Relaxed crystal structures

NiCrVO5 (C2/c), relaxed in r2SCAN+U:
{"group": "C2/c", "cell": {"a": 7.763, "b": 7.762, "c": 7.378, "beta": 122.56}, "sites": [["Ni", "4b", 0, 0.5, 0], ["Cr", "4c", 0.25, 0.25, 0], ["V", "4e", 0, 0.1276, 0.25], ["O", "4e", 0, 0.6425, 0.25], ["O", "8f", 0.0796, 0.2584, 0.1233], ["O", "8f", -0.1996, -0.0037, 0.0838]]}

NiGaVO5 (C2/c), relaxed in r2SCAN+U:
{"group": "C2/c", "cell": {"a": 7.759, "b": 7.797, "c": 7.427, "beta": 123.74}, "sites": [["Ni", "4b", 0, 0.5, 0], ["Ga", "4c", 0.25, 0.25, 0], ["V", "4e", 0, 0.1321, 0.25], ["O", "4e", 0, 0.6495, 0.25], ["O", "8f", 0.0821, 0.2615, 0.1266], ["O", "8f", -0.2009, 0.0001, 0.0799]]}

NiTiSiO5 (Cc), relaxed in r2SCAN+U:
{"group": "Cc", "cell": {"a": 7.552, "b": 7.547, "c": 7.339, "beta": 121.11}, "sites": [["Ni", "4a", 0, 0.4973, 0], ["Ti", "4a", 0.2658, 0.2442, 0.0223], ["Si", "4a", -0.0005, 0.1241, 0.2543], ["O", "4a", -0.002, 0.6467, 0.2538], ["O", "4a", 0.076, 0.2498, 0.1286], ["O", "4a", -0.0768, -0.2514, -0.122], ["O", "4a", -0.1923, -0.0048, 0.0972], ["O", "4a", 0.1931, 0.0023, -0.0882]]}
